Relaxed surfaces of AsTe3Cs9 (Pm-3m)

Miller indices refer to the conventional cell with roughly a = 8.8 Å. A slab's termination, or an adsorbate's site, needn't be the most stable one. Unless it was free, the lattice is the bulk crystal's, which may come from another functional.

A (111) slab (6 As, 54 Cs and 18 Te atoms), relaxed in r2SCAN+rVV10:
78
Lattice="12.4312 0 0 0 21.5314 0 0 0 31.605" pbc="T T F"
Cs 0 21.501 8.611
Cs 6.216 3.465 9.057
Cs 0 4.095 9.102
Cs 0 14.424 9.094
Cs 3.52 19.423 9.206
Cs 8.911 19.423 9.206
Cs 3.016 8.911 9.619
Cs 9.415 8.911 9.619
Cs 6.216 14.456 9.674
Te 3.021 1.658 10.409
Te 9.41 1.658 10.409
Te 0 18.077 10.478
As 0 7.172 10.644
As 6.216 17.903 10.729
Te 6.216 6.838 10.861
Te 2.899 12.728 10.934
Te 9.532 12.728 10.934
Cs 2.806 5.314 11.833
Cs 9.625 5.314 11.833
Cs 6.216 21.315 11.861
Cs 0 10.456 11.954
Cs 3.22 16.408 12.006
Cs 9.211 16.408 12.006
Cs 6.216 10.77 12.109
Cs 0 21.521 12.311
Cs 0 14.146 13.289
Cs 6.216 3.76 13.381
Cs 0 7.13 14.222
Cs 6.216 17.972 14.254
Cs 2.916 1.594 14.467
Cs 9.515 1.594 14.467
Cs 6.216 7.429 14.644
Cs 0 18.171 14.568
Cs 3.324 12.51 14.748
Cs 9.107 12.51 14.748
Te 3.128 5.263 15.697
Te 9.303 5.263 15.697
As 0 0 15.802
Te 6.216 0 15.802
Te 0 10.766 15.802
As 6.216 10.766 15.802
Te 3.128 16.269 15.908
Te 9.303 16.269 15.908
Cs 3.324 9.022 16.857
Cs 9.107 9.022 16.857
Cs 0 3.361 17.037
Cs 6.216 14.102 16.961
Cs 2.916 19.937 17.138
Cs 9.515 19.937 17.138
Cs 6.216 3.56 17.351
Cs 0 14.402 17.383
Cs 6.216 17.771 18.224
Cs 0 7.385 18.316
Cs 0 0.011 19.294
Cs 6.216 10.762 19.496
Cs 3.22 5.123 19.599
Cs 9.211 5.123 19.599
Cs 6.216 0.217 19.744
Cs 0 11.075 19.651
Cs 2.806 16.218 19.772
Cs 9.625 16.218 19.772
Te 2.899 8.804 20.671
Te 9.532 8.804 20.671
Te 6.216 14.693 20.744
As 6.216 3.628 20.876
As 0 14.359 20.961
Te 0 3.454 21.127
Te 3.021 19.873 21.196
Te 9.41 19.873 21.196
Cs 6.216 7.076 21.931
Cs 3.016 12.62 21.986
Cs 9.415 12.62 21.986
Cs 3.52 2.108 22.399
Cs 8.911 2.108 22.399
Cs 0 7.108 22.511
Cs 0 17.437 22.503
Cs 6.216 18.067 22.548
Cs 0 0.03 22.994

A (110) slab (2 As, 18 Cs and 6 Te atoms), relaxed in r2SCAN+rVV10 with the first 13 atoms held:
26
Lattice="8.7902 0 0 0 12.4312 0 0 0 25.914" pbc="T T F"
Cs 2.049 6.216 11.087
Cs 6.742 6.216 11.087
Te 4.395 3.108 11.298
Te 4.395 9.323 11.298
Cs 2.049 0 11.508
Cs 6.742 0 11.508
As 0 0 14.406
Cs 2.049 2.897 14.406
Cs 6.742 2.897 14.406
Te 0 6.216 14.406
Cs 4.395 6.216 14.406
Cs 2.049 9.534 14.406
Cs 6.742 9.534 14.406
Cs 2.009 3.435 8.005
Cs 6.782 3.435 8.005
Cs 2.009 8.997 8.005
Cs 6.782 8.997 8.005
Te 0 0 8.255
As 0 6.216 8.283
Cs 4.395 0 8.521
Cs 2.318 0 17.304
Cs 6.472 0 17.304
Te 4.395 3.35 17.3
Te 4.395 9.081 17.3
Cs 2.084 6.216 17.836
Cs 6.706 6.216 17.836

A (221) slab (8 As, 72 Cs and 24 Te atoms), relaxed in r2SCAN+rVV10 with the first 36 atoms held:
104
Lattice="12.4312 0 0 0 37.2935 0 0 0 28.1002" pbc="T T F"
Cs 6.216 0.825 12.001
Cs 0 19.472 12.001
Te 3.108 3.108 12.585
Te 9.323 3.108 12.585
Cs 6.216 12.431 12.585
Te 3.108 21.755 12.585
Te 9.323 21.755 12.585
Cs 0 31.078 12.585
Cs 0 5.39 13.169
Cs 6.216 24.037 13.169
Cs 2.897 14.643 13.367
Cs 9.534 14.643 13.367
Cs 3.318 33.29 13.367
Cs 9.113 33.29 13.367
Cs 6.216 5.25 13.566
Cs 0 23.897 13.566
As 0 16.575 14.05
Te 6.216 16.575 14.05
Te 0 35.222 14.05
As 6.216 35.222 14.05
Cs 0 9.253 14.534
Cs 6.216 27.9 14.534
Cs 2.897 18.506 14.733
Cs 9.534 18.506 14.733
Cs 3.318 37.153 14.733
Cs 9.113 37.153 14.733
Cs 6.216 9.113 14.932
Cs 0 27.76 14.932
Cs 0 2.072 15.515
Te 3.108 11.395 15.515
Te 9.323 11.395 15.515
Cs 6.216 20.719 15.515
Te 3.108 30.042 15.515
Te 9.323 30.042 15.515
Cs 0 13.678 16.099
Cs 6.216 32.324 16.099
Te 0 19.356 8.337
As 0 0.318 8.411
Cs 6.216 11.074 8.502
Cs 0 29.669 8.561
Cs 2.903 1.663 8.679
Cs 9.528 1.663 8.679
Cs 3.343 19.852 9.04
Cs 9.088 19.852 9.04
Cs 6.216 29.708 9.022
Cs 0 11.303 9.172
Cs 0 34.246 9.492
Te 3.388 13.199 9.942
Te 9.043 13.199 9.942
Cs 0 22.804 9.906
Cs 6.216 4.401 10.03
Cs 6.216 15.563 10.001
Te 2.904 31.641 10.026
Te 9.527 31.641 10.026
Cs 2.616 6.34 10.07
Cs 9.815 6.34 10.07
Cs 0 15.568 10.124
Cs 3.5 24.97 10.062
Cs 8.931 24.97 10.062
Cs 6.216 33.602 10.532
Te 6.216 8.027 10.921
Te 0 26.608 10.944
As 0 8.26 11.131
As 6.216 26.796 11.107
Cs 0 0.94 11.761
Cs 3.01 9.998 11.921
Cs 9.421 9.998 11.921
Cs 6.216 19.653 11.923
Cs 3.198 28.516 11.978
Cs 9.233 28.516 11.978
Cs 3.018 23.281 16.122
Cs 9.413 23.281 16.122
Cs 3.205 4.505 16.179
Cs 9.226 4.505 16.179
Cs 0 32.144 16.177
Cs 6.216 13.563 16.339
As 6.216 6.243 16.969
As 0 25.001 16.993
Te 0 6.476 17.179
Te 6.216 25.188 17.157
Cs 0 18.195 17.568
Cs 3.6 8.163 18.03
Cs 8.832 8.163 18.03
Cs 2.716 26.826 18.038
Cs 9.716 26.826 18.038
Cs 6.216 36.229 17.977
Cs 0 10.102 18.07
Te 3.311 20.156 18.074
Te 9.12 20.156 18.074
Cs 0 36.233 18.099
Te 2.827 1.304 18.158
Te 9.604 1.304 18.158
Cs 6.216 28.992 18.194
Cs 6.216 17.55 18.608
Cs 6.216 3.2 18.928
Cs 0 22.089 19.078
Cs 2.873 31.945 19.06
Cs 9.559 31.945 19.06
Cs 3.312 12.84 19.421
Cs 9.119 12.84 19.421
Cs 6.216 22.127 19.539
Cs 0 3.429 19.598
As 6.216 14.185 19.689
Te 6.216 32.441 19.763

A (100) slab (4 As, 36 Cs and 12 Te atoms), relaxed in r2SCAN+rVV10:
52
Lattice="8.7902 0 0 0 17.5803 0 0 0 33.9603" pbc="T T F"
As 0 0.461 8.696
Te 4.395 12.831 9.088
Cs 2.051 15.554 9.952
Cs 6.739 15.554 9.952
Cs 2.279 2.262 10.095
Cs 6.512 2.262 10.095
Cs 2.12 6.531 10.132
Cs 6.67 6.531 10.132
Cs 1.972 10.709 10.347
Cs 6.818 10.709 10.347
Te 4.395 8.414 12.421
Te 0 4.528 12.483
Te 4.395 0.067 12.614
Te 0 13.147 12.594
Cs 4.395 13.559 12.626
Cs 4.395 4.32 13.031
Cs 2.133 10.818 14.846
Cs 6.657 10.818 14.846
Cs 1.973 2.032 14.908
Cs 6.817 2.032 14.908
Cs 2.006 15.571 14.904
Cs 6.784 15.571 14.904
Cs 2.01 6.736 14.978
Cs 6.78 6.736 14.978
As 0 8.854 16.925
As 0 0.064 17.036
Te 4.395 4.386 16.967
Te 4.395 13.176 16.994
Cs 2.01 15.526 18.982
Cs 6.78 15.526 18.982
Cs 2.133 2.028 19.115
Cs 6.657 2.028 19.115
Cs 2.006 6.781 19.056
Cs 6.784 6.781 19.056
Cs 1.973 10.822 19.052
Cs 6.817 10.822 19.052
Cs 4.395 13.11 20.929
Cs 4.395 4.769 21.335
Te 4.395 8.857 21.347
Te 0 4.357 21.366
Te 0 13.319 21.477
Te 4.395 17.204 21.54
Cs 1.972 1.919 23.614
Cs 6.818 1.919 23.614
Cs 2.12 15.321 23.828
Cs 6.67 15.321 23.828
Cs 2.279 11.052 23.865
Cs 6.512 11.052 23.865
Cs 2.051 6.764 24.009
Cs 6.739 6.764 24.009
Te 4.395 4.04 24.872
As 0 9.251 25.264

A (111) slab (8 As, 72 Cs and 24 Te atoms), relaxed in r2SCAN+rVV10 with the first 34 atoms held:
104
Lattice="12.4312 0 0 0 21.5314 0 0 0 36.68" pbc="T T F"
As 0 0 15.802
Te 6.216 0 15.802
Te 3.108 5.383 15.802
Te 9.323 5.383 15.802
Te 0 10.766 15.802
As 6.216 10.766 15.802
Te 3.108 16.149 15.802
Te 9.323 16.149 15.802
Cs 0 3.345 16.985
Cs 3.318 9.093 16.985
Cs 9.113 9.093 16.985
Cs 6.216 14.111 16.985
Cs 2.897 19.859 16.985
Cs 9.534 19.859 16.985
Cs 6.216 3.589 17.329
Cs 0 14.354 17.329
Cs 0 7.177 18.34
Cs 6.216 17.943 18.34
Cs 0 0 19.351
Cs 6.216 10.766 19.351
Cs 6.216 0.243 19.695
Cs 3.318 5.261 19.695
Cs 9.113 5.261 19.695
Cs 0 11.009 19.695
Cs 2.897 16.027 19.695
Cs 9.534 16.027 19.695
Te 0 3.589 20.877
As 6.216 3.589 20.877
Te 3.108 8.971 20.877
Te 9.323 8.971 20.877
As 0 14.354 20.877
Te 6.216 14.354 20.877
Te 3.108 19.737 20.877
Te 9.323 19.737 20.877
Cs 0 0.031 8.67
Cs 6.216 3.502 9.052
Cs 0 14.429 9.067
Cs 0 4.12 9.152
Cs 3.517 19.481 9.247
Cs 8.914 19.481 9.247
Cs 3.007 8.908 9.584
Cs 9.424 8.908 9.584
Cs 6.216 14.46 9.634
Te 3.044 1.722 10.495
Te 9.388 1.722 10.495
Te 0 18.099 10.47
As 0 7.19 10.668
As 6.216 17.917 10.723
Te 6.216 6.857 10.873
Te 2.908 12.706 10.862
Te 9.523 12.706 10.862
Cs 2.8 5.376 11.907
Cs 9.631 5.376 11.907
Cs 0 10.48 11.942
Cs 3.222 16.382 11.939
Cs 9.209 16.382 11.939
Cs 6.216 21.307 11.894
Cs 6.216 10.755 12.079
Cs 0 0.014 12.341
Cs 6.216 3.753 13.324
Cs 0 14.167 13.277
Cs 0 7.192 14.243
Cs 6.216 17.919 14.259
Cs 2.915 1.662 14.541
Cs 9.516 1.662 14.541
Cs 0 18.15 14.532
Cs 6.216 7.447 14.675
Cs 3.328 12.451 14.668
Cs 9.103 12.451 14.668
Cs 2.888 12.669 22.012
Cs 9.543 12.669 22.012
Cs 0 17.673 22.005
Cs 3.301 1.927 22.139
Cs 9.13 1.927 22.139
Cs 6.216 6.97 22.148
Cs 0 7.201 22.421
Cs 6.216 17.928 22.437
Cs 6.216 10.953 23.403
Cs 0 21.367 23.356
Cs 6.216 3.575 24.339
Cs 0 14.365 24.601
Cs 2.993 8.738 24.741
Cs 9.438 8.738 24.741
Cs 6.216 14.64 24.738
Cs 0 3.813 24.786
Cs 3.416 19.744 24.773
Cs 9.015 19.744 24.773
Te 3.308 12.414 25.818
Te 9.124 12.414 25.818
Te 0 18.263 25.807
As 0 7.203 25.957
As 6.216 17.93 26.012
Te 3.172 1.867 26.185
Te 9.259 1.867 26.185
Te 6.216 7.021 26.21
Cs 0 10.66 27.046
Cs 3.209 16.212 27.096
Cs 9.223 16.212 27.096
Cs 2.698 5.639 27.433
Cs 9.733 5.639 27.433
Cs 6.216 21 27.528
Cs 0 0.087 27.628
Cs 6.216 10.691 27.613
Cs 6.216 3.557 28.01
